Relaxed surfaces of WN2Be (P63mc)

Miller indices refer to the conventional cell with roughly a = 2.9 Å, c = 9.9 Å. A slab's termination, or an adsorbate's site, needn't be the most stable one. Unless it was free, the lattice is the bulk crystal's, which may come from another functional.

A (10-10) slab (10 Be, 20 N and 10 W atoms), relaxed in r2SCAN+rVV10:
40
Lattice="2.8444 0 0 0 10.0656 0 0 0 27.0564" pbc="T T F"
W 0 2.459 7.424
N 1.422 1.175 8.092
N 1.422 3.793 8.182
Be 0 4.72 8.623
Be 1.422 9.692 8.577
N 0 6.262 8.936
N 0 8.926 9.08
W 1.422 7.393 9.745
W 1.422 2.416 9.857
N 0 1.186 10.675
N 0 3.752 10.721
Be 0 9.611 10.673
Be 1.422 4.587 11.42
N 1.422 6.211 11.41
N 1.422 8.829 11.465
W 0 2.382 12.337
W 0 7.433 12.251
N 1.422 3.785 13.139
Be 1.422 9.604 13.125
N 1.422 1.154 13.16
Be 0 4.571 13.931
N 0 6.187 13.896
N 0 8.818 13.917
W 1.422 7.415 14.719
W 1.422 2.4 14.806
N 0 1.178 15.646
N 0 3.796 15.592
Be 0 9.62 15.637
N 1.422 8.784 16.335
Be 1.422 4.578 16.384
N 1.422 6.219 16.381
W 0 7.449 17.2
W 0 2.36 17.312
N 1.422 3.893 17.976
N 1.422 1.229 18.121
Be 1.422 9.753 18.433
Be 0 4.659 18.479
N 0 8.826 18.874
N 0 6.208 18.965
W 1.422 7.492 19.632

A (10-10) slab (10 Be, 20 N and 10 W atoms), relaxed in r2SCAN+rVV10:
40
Lattice="2.8444 0 0 0 10.0656 0 0 0 26.2353" pbc="T T F"
N 0 6.127 7.316
Be 0 4.579 7.446
N 0 8.626 7.575
W 1.422 7.366 8.045
W 1.422 2.528 8.209
N 0 1.224 8.879
Be 0 9.604 8.919
N 0 3.868 9.082
N 1.422 6.28 9.832
Be 1.422 4.662 9.855
N 1.422 8.879 9.898
W 0 2.407 10.627
W 0 7.488 10.663
Be 1.422 9.649 11.442
N 1.422 1.204 11.451
N 1.422 3.83 11.459
Be 0 4.619 12.296
N 0 6.241 12.301
N 0 8.868 12.326
W 1.422 2.435 13.104
W 1.422 7.468 13.131
N 0 1.208 13.934
N 0 3.835 13.91
Be 0 9.652 13.939
Be 1.422 4.616 14.793
N 1.422 6.236 14.784
N 1.422 8.862 14.777
W 0 2.455 15.572
W 0 7.44 15.609
N 1.422 3.846 16.338
N 1.422 1.247 16.404
Be 1.422 9.694 16.38
N 0 8.901 17.153
Be 0 4.571 17.316
N 0 6.256 17.356
W 1.422 7.561 18.026
W 1.422 2.334 18.191
N 0 3.594 18.66
Be 0 9.612 18.79
N 0 1.094 18.919

A (10-11) slab (10 Be, 20 N and 10 W atoms), relaxed in r2SCAN+rVV10 with the first 13 atoms held:
40
Lattice="2.8444 0 0 1.4222 10.3626 0 0 0 26.7683" pbc="T T F"
N 2.844 10.144 11.527
N 1.422 7.626 11.757
N 1.422 2.347 12.155
W 2.844 6.067 12.22
Be 2.844 2.911 13.139
W 1.422 0.593 13.417
N 2.844 4.475 13.521
Be 1.422 7.995 13.537
N 1.422 9.559 13.92
N 2.844 7.041 14.149
N 2.844 1.762 14.548
W 1.422 5.481 14.613
Be 1.422 2.326 15.531
N 1.422 3.415 7.5
Be 2.844 4.273 7.789
W 1.422 2.029 8.719
N 2.844 5.695 8.655
N 2.844 0.532 8.923
Be 1.422 9.228 9.081
N 2.844 8.305 9.422
W 1.422 6.623 9.703
N 2.844 2.912 9.938
Be 1.422 3.553 10.76
W 2.844 1.158 11.045
N 1.422 5.117 11.1
Be 2.844 8.551 11.129
W 2.844 0.018 15.808
N 1.422 3.905 15.947
Be 2.844 7.376 15.989
N 2.844 8.972 16.336
N 1.422 6.416 16.502
N 1.422 1.172 16.951
W 2.844 4.911 17.034
Be 2.844 1.69 17.858
W 2.844 9.703 18.171
N 2.844 3.257 18.418
Be 1.422 6.883 18.892
N 1.422 8.487 18.862
N 2.844 5.847 19.013
W 1.422 4.343 19.39

A (20-21) slab (18 Be, 36 N and 18 W atoms), relaxed in r2SCAN+rVV10 with the first 27 atoms held:
72
Lattice="2.8444 0 0 1.4222 20.2814 0 0 0 26.5909" pbc="T T F"
N 1.422 8.292 11.241
W 2.844 1.803 11.275
Be 2.844 19.158 11.744
N 1.422 0.475 11.939
W 2.844 6.798 11.886
Be 1.422 14.063 11.947
N 1.422 15.661 12.143
N 1.422 3.097 12.26
W 2.844 11.794 12.497
N 1.422 18.283 12.464
Be 1.422 8.868 12.966
W 2.844 16.789 13.108
Be 2.844 3.773 13.17
N 1.422 10.466 13.162
N 2.844 5.371 13.366
N 1.422 13.088 13.483
W 1.422 1.503 13.72
N 2.844 7.993 13.686
Be 1.422 18.859 14.189
W 1.422 6.499 14.331
N 2.844 0.176 14.384
Be 2.844 13.764 14.393
N 2.844 15.362 14.588
N 2.844 2.798 14.705
W 1.422 11.494 14.942
N 2.844 17.984 14.909
Be 2.844 8.569 15.411
N 1.422 3.589 7.476
Be 2.844 4.467 7.676
W 2.844 12.44 7.673
N 1.422 11.072 8.167
N 2.844 5.968 8.391
Be 1.422 9.454 8.458
N 1.422 13.665 8.593
W 1.422 2.376 8.867
N 2.844 8.634 8.867
N 2.844 0.912 9.253
W 1.422 7.005 9.334
Be 2.844 14.506 9.251
Be 1.422 19.573 9.632
N 2.844 16.03 9.689
N 2.844 3.408 9.969
W 1.422 12.097 10.059
N 2.844 18.688 10.089
Be 2.844 9.132 10.53
W 1.422 17.075 10.601
Be 1.422 4.118 10.73
N 2.844 10.782 10.723
N 1.422 5.708 10.903
N 2.844 13.346 11.062
W 1.422 16.481 15.55
Be 1.422 3.481 15.596
N 2.844 10.172 15.637
N 1.422 5.117 15.832
N 2.844 12.781 15.929
N 1.422 7.672 16.072
W 2.844 1.145 16.203
W 2.844 6.256 16.789
Be 1.422 13.396 16.778
Be 2.844 18.599 16.804
N 2.844 20.195 16.835
N 1.422 2.59 17.079
N 1.422 15.016 17.138
N 1.422 17.633 17.341
W 2.844 11.127 17.369
Be 2.844 3.298 17.678
W 2.844 16.234 17.942
N 1.422 10.015 18.21
N 2.844 4.788 18.368
Be 1.422 8.432 18.421
N 2.844 7.423 18.647
W 1.422 5.978 19.201

A (10-13) slab (12 Be, 24 N and 12 W atoms), relaxed in r2SCAN+rVV10 with the first 18 atoms held:
48
Lattice="2.8444 0 0 1.4222 12.4871 0 0 0 26.0221" pbc="T T F"
W 2.844 10.064 10.71
Be 1.422 12.311 11.341
W 2.844 3.091 11.702
Be 2.844 5.825 11.672
N 1.422 4.709 11.872
N 1.422 10.71 12.203
N 2.844 1.122 12.294
N 2.844 7.123 12.625
W 1.422 8.606 12.695
Be 2.844 10.853 13.327
W 1.422 1.633 13.688
Be 1.422 4.367 13.658
N 2.844 3.251 13.857
N 2.844 9.252 14.188
N 2.844 12.151 14.28
N 1.422 5.665 14.611
W 2.844 7.148 14.681
Be 1.422 9.396 15.312
W 2.844 6.086 7.853
N 1.422 7.702 7.924
Be 2.844 2.562 8.019
Be 2.844 8.667 7.992
N 2.844 4.098 8.212
N 2.844 1.083 8.341
N 2.844 10.178 8.516
W 1.422 11.619 8.835
Be 1.422 1.252 9.296
W 1.422 4.548 9.71
Be 1.422 7.299 9.7
N 2.844 6.18 9.876
N 1.422 2.575 10.294
N 2.844 12.154 10.294
N 1.422 8.592 10.631
W 2.844 0.21 15.696
Be 2.844 2.809 15.673
N 1.422 1.784 15.77
N 1.422 7.783 16.168
N 1.422 10.71 16.224
N 2.844 4.155 16.563
W 1.422 5.681 16.667
Be 2.844 7.837 17.57
W 2.844 10.995 17.628
N 2.844 0.143 17.984
N 2.844 6.161 18.099
Be 1.422 1.109 18.288
N 2.844 9.351 18.267
W 2.844 4.124 18.473
N 1.422 2.739 18.712

A (0001) slab (12 Be, 24 N and 12 W atoms), relaxed in r2SCAN+rVV10 with the first 30 atoms held:
48
Lattice="2.8444 0 0 1.4222 7.3899 0 0 0 34.8712" pbc="T T F"
N 2.844 1.642 11.622
N 1.422 4.105 11.622
N 2.844 6.569 11.622
Be 1.422 0.821 12.403
Be 2.844 3.284 12.403
Be 1.422 5.748 12.403
N 1.422 0.821 14.013
N 2.844 3.284 14.013
N 1.422 5.748 14.013
W 0 0 15.25
W 1.422 2.463 15.25
W 2.844 4.927 15.25
N 1.422 0.821 16.654
N 2.844 3.284 16.654
N 1.422 5.748 16.654
Be 2.844 1.642 17.436
Be 1.422 4.105 17.436
Be 2.844 6.569 17.436
N 2.844 1.642 19.046
N 1.422 4.105 19.046
N 2.844 6.569 19.046
W 0 0 20.283
W 1.422 2.463 20.283
W 2.844 4.927 20.283
N 2.844 1.642 21.687
N 1.422 4.105 21.687
N 2.844 6.569 21.687
Be 1.422 0.821 22.468
Be 2.844 3.284 22.468
Be 1.422 5.748 22.468
Be 2.844 5.039 8.122
N 1.422 4.216 8.868
N 2.844 6.482 8.925
N 2.844 1.65 8.993
W 2.844 0.008 10.144
W 1.422 2.456 10.15
W 2.844 4.939 10.299
N 1.422 0.808 24.117
N 2.844 3.253 24.067
N 1.422 5.784 24.073
W 1.422 2.462 25.291
W 2.844 4.938 25.278
W 1.422 7.36 25.403
N 1.422 5.68 26.602
N 1.422 0.924 26.767
N 2.844 3.308 26.871
Be 2.844 1.636 27.214
Be 1.422 4.199 27.189
